Relaxed structures: PdPbF6

In PdPbF6, one F atom in 24 was replaced by O, Cl or Br. All runs used one cell of 32 atoms, in which the atoms and the lattice relaxed.

PdPbF6 (R-3), relaxed in PBEsol:
{"group": "R-3", "cell": {"a": 5.47, "c": 15.056}, "sites": [["F", "18f", 0.0061, 0.7181, 0.4256], ["Pb", "3a", 0, 0, 0], ["Pd", "3b", 0, 0, 0.5]]}

PdPbF6 (R-3), relaxed in HSE06:
{"group": "R-3", "cell": {"a": 5.839, "c": 14.991}, "sites": [["F", "18f", 0.046, 0.4282, 0.2401], ["Pb", "3a", 0, 0, 0], ["Pd", "3b", 0, 0, 0.5]]}

O substituting for F in PdPbF6 (R-3), 1 in 24, spin-polarized, relaxed in PBEsol:
32
Lattice="-5.2004 3.1341 -4.8953 5.3964 3.182 -5.078 0.0539 -6.315 -4.9871" pbc="T T T"
F -0.876 -1.652 -11.357
F 2.173 -0.077 -11.416
F -0.636 1.658 -11.255
Pb 0.363 -3.12 -9.915
F 3.333 -3.537 -8.696
F 3.761 -0.32 -8.698
F -1.443 0.229 -8.674
F -1.683 -3.234 -8.615
F 0.95 -1.145 -8.616
F 0.93 1.572 -8.58
F 1.379 4.784 -8.631
F -1.785 3.215 -8.527
F -4.464 -1.609 -8.431
Pd 5.302 -0.178 -7.575
Pd 0.171 0.19 -7.476
Pd -2.388 -4.585 -7.449
Pd -2.552 4.565 -7.389
F 4.471 1.218 -6.559
F -0.823 -4.469 -6.352
F 1.943 -3.508 -6.373
F -0.603 -1.207 -6.406
O 1.685 0.205 -6.393
F 2.307 3.541 -6.36
F -3.744 -0.074 -6.27
F -0.65 1.506 -6.335
F -3.244 3.232 -6.197
Pb 5.263 3.089 -5.151
Pb 2.506 -1.532 -5.138
Pb -2.459 -1.531 -4.849
F 0.601 -2.043 -3.72
F -1.628 0.38 -3.549
F 1.04 1.321 -3.52

O substituting for F in PdPbF6 (R-3), 1 in 24, spin-polarized, relaxed in HSE06:
32
Lattice="-5.7212 3.4133 -4.9931 5.7584 3.3753 -5.0475 0.0512 -6.7215 -4.9782" pbc="T T T"
F -1.312 -1.883 -11.399
F 2.382 -0.143 -11.435
F -0.95 2.142 -11.401
Pb 0.106 -3.261 -9.974
Pb -2.819 1.594 -9.942
F 1.021 1.316 -8.724
F 3.821 -3.883 -8.632
F -1.841 -3.745 -8.588
F -5.176 -1.441 -8.566
F -1.48 0.209 -8.613
F 4.169 0.174 -8.604
F -2.297 3.575 -8.618
F 1.38 5.33 -8.646
F 0.755 -1.363 -8.542
Pd -2.788 -4.968 -7.475
Pd 5.717 -0.041 -7.515
Pd 0.152 0.122 -7.507
O 1.695 0.059 -6.469
F -0.473 1.606 -6.473
F -1.252 -5.172 -6.37
F 2.277 -3.663 -6.438
F -4.212 -0.209 -6.375
F 5.138 1.402 -6.418
F -3.844 3.803 -6.425
F 1.975 3.908 -6.427
F -0.726 -1.072 -6.304
Pb 5.708 3.338 -5.053
Pb -2.765 -1.608 -5.007
F 1.297 1.809 -3.663
F 0.901 -2.19 -3.579
F -2.25 0.304 -3.582
Pd 2.826 1.612 -2.544

Cl substituting for F in PdPbF6 (R-3), 1 in 24, relaxed in PBEsol:
32
Lattice="-5.5012 3.2582 -5.0574 5.4749 3.2813 -5.0133 -0.0335 -6.3732 -4.9301" pbc="T T T"
Pd 2.638 -1.416 -12.499
Pd -2.78 -1.414 -12.432
F -0.777 2.016 -11.568
F 1.865 -0.08 -11.36
F -1.194 -1.466 -11.341
Pb 2.651 1.683 -9.92
Pb -2.426 1.524 -9.841
F 0.287 1.195 -8.943
F 4.148 0.174 -8.759
F -4.574 -1.28 -8.653
F -2.016 3.613 -8.654
F 1.132 5.005 -8.719
F -2.015 -3.33 -8.549
F 3.494 -3.329 -8.506
F 0.619 -1.466 -8.503
F -1.857 -0.362 -8.506
Pd -5.36 0.09 -7.567
Pd -0.2 -0.023 -7.524
F -1.049 1.435 -6.601
Cl 1.713 0.442 -6.456
F 1.849 3.583 -6.513
F 4.809 1.479 -6.436
F -3.513 3.603 -6.375
F -1.303 -4.753 -6.337
F -3.894 0.014 -6.325
F 1.991 -3.312 -6.227
F -0.785 -1.229 -6.14
Pb -0.071 3.155 -5.075
Pb -0.053 -6.298 -4.937
F -2.018 0.342 -3.691
F 1.04 -1.808 -3.533
F 1.159 1.759 -3.509

Cl substituting for F in PdPbF6 (R-3), 1 in 24, relaxed in r2SCAN:
32
Lattice="-5.3924 3.1297 -5.1612 5.4001 3.3591 -5.0191 -0.1972 -6.2025 -4.9044" pbc="T T T"
F -0.759 2.013 -11.671
F -1.357 -1.234 -11.389
F 1.667 0.117 -11.418
Pb 5.158 -2.748 -9.907
Pb -2.428 1.472 -9.943
Pb 2.55 1.814 -9.921
F 0.148 1.219 -8.977
F 4.036 0.223 -8.791
F 1.176 4.933 -8.789
F -4.465 -1.298 -8.719
F -1.902 3.581 -8.742
F -2.141 -3.167 -8.61
F 0.59 -1.42 -8.554
F -1.917 -0.418 -8.554
F 3.175 -3.063 -8.477
Pd -5.32 0.045 -7.658
Pd -0.289 -0.022 -7.562
Pd -2.887 -4.55 -7.516
Pd 2.469 -4.444 -7.349
F -1.203 1.39 -6.642
Cl 1.621 0.528 -6.499
F 4.587 1.612 -6.457
F -3.419 3.494 -6.477
F 1.97 3.617 -6.546
F -1.364 -4.481 -6.357
F -3.884 0.066 -6.382
F 1.656 -3.13 -6.211
F -0.835 -1.254 -6.185
Pb -0.05 3.115 -5.183
F -1.823 0.353 -3.727
F 0.919 -1.687 -3.512
F 1.091 1.702 -3.537

Cl substituting for F in PdPbF6 (R-3), 1 in 24, relaxed in HSE06:
32
Lattice="-5.7708 3.4365 -5.0379 5.7154 3.3496 -5.0353 0.0483 -6.6705 -4.9687" pbc="T T T"
Pd 2.848 -1.598 -12.523
Pd -2.813 -1.505 -12.471
F -0.935 2.231 -11.602
F -1.262 -1.757 -11.384
F 2.25 -0.182 -11.404
Pb 2.805 1.689 -9.977
Pb -2.577 1.611 -9.846
F 0.38 1.12 -8.997
F 4.409 0.304 -8.757
F -4.991 -1.297 -8.662
F 1.28 5.314 -8.679
F -1.904 -3.701 -8.553
F -2.286 3.761 -8.641
F 3.898 -3.696 -8.523
F 0.48 -1.532 -8.505
F -1.893 -0.228 -8.523
Pd -0.207 -0.007 -7.571
Pd -5.621 0.123 -7.562
F -0.921 1.524 -6.685
Cl 1.742 0.334 -6.53
F 5.226 1.453 -6.458
F 1.832 3.826 -6.493
F -1.349 -5.194 -6.367
F -4.165 -0.148 -6.357
F -3.797 3.913 -6.416
F 2.382 -3.521 -6.294
F -0.884 -1.126 -6.169
Pb -0.065 3.302 -5.053
Pb 0.072 -6.634 -4.973
F -2.312 0.307 -3.638
F 1.185 -2.061 -3.531
F 1.357 1.987 -3.536

Br substituting for F in PdPbF6 (R-3), 1 in 24, relaxed in PBEsol:
32
Lattice="-5.5841 3.3057 -5.0396 5.5276 3.3126 -4.9719 -0.0343 -6.4356 -4.8902" pbc="T T T"
Pd -2.815 -1.389 -12.354
Pd 2.636 -1.413 -12.408
F -0.866 2.074 -11.525
F -1.219 -1.499 -11.278
F 1.895 -0.07 -11.256
Pb 2.66 1.692 -9.816
Pb -2.413 1.514 -9.718
F 0.201 1.126 -8.965
F 4.259 0.225 -8.735
F 1.132 5.126 -8.668
F -4.655 -1.285 -8.594
F -2.096 3.686 -8.627
F -2.031 -3.365 -8.479
F 3.57 -3.366 -8.445
F 0.549 -1.524 -8.429
F -1.952 -0.423 -8.443
Pd -0.264 -0.044 -7.495
Pd -5.429 0.1 -7.52
F -1.102 1.456 -6.628
F 1.809 3.656 -6.485
Br 1.789 0.513 -6.447
F 4.878 1.489 -6.379
F -1.359 -4.842 -6.289
F -3.574 3.702 -6.342
F 2.084 -3.318 -6.156
F -4.002 -0.034 -6.235
F -0.829 -1.196 -6.056
Pb -0.108 3.177 -5.057
Pb -0.038 -6.344 -4.907
F -2.098 0.37 -3.695
F 1.122 -1.856 -3.456
F 1.196 1.855 -3.47

Br substituting for F in PdPbF6 (R-3), 1 in 24, relaxed in HSE06:
32
Lattice="-5.8111 3.4612 -5.0392 5.7464 3.3896 -5.0167 0.0301 -6.701 -4.9382" pbc="T T T"
Pd 2.851 -1.569 -12.469
Pd -2.835 -1.472 -12.429
F -0.99 2.322 -11.595
F -1.29 -1.768 -11.344
F 2.279 -0.142 -11.349
Pb -5.735 -3.185 -9.978
Pb 2.82 1.73 -9.934
Pb -2.524 1.586 -9.756
F 0.203 1.074 -9.044
F 4.484 0.38 -8.757
F 1.315 5.413 -8.664
F -5.038 -1.287 -8.633
F -2.325 3.816 -8.636
F -1.895 -3.729 -8.505
F 3.946 -3.705 -8.473
F 0.409 -1.567 -8.484
F -2.019 -0.322 -8.475
Pd -0.297 -0.032 -7.569
Pd -5.654 0.149 -7.546
F -1.023 1.511 -6.712
Br 1.791 0.429 -6.557
F 1.816 3.905 -6.482
F 5.269 1.508 -6.435
F -3.829 3.991 -6.412
F -1.39 -5.245 -6.323
F -4.237 -0.16 -6.304
F 2.435 -3.501 -6.246
F -0.908 -1.126 -6.112
Pb -0.074 3.31 -5.06
F -2.343 0.317 -3.635
F 1.241 -2.08 -3.486
F 1.399 2.068 -3.52
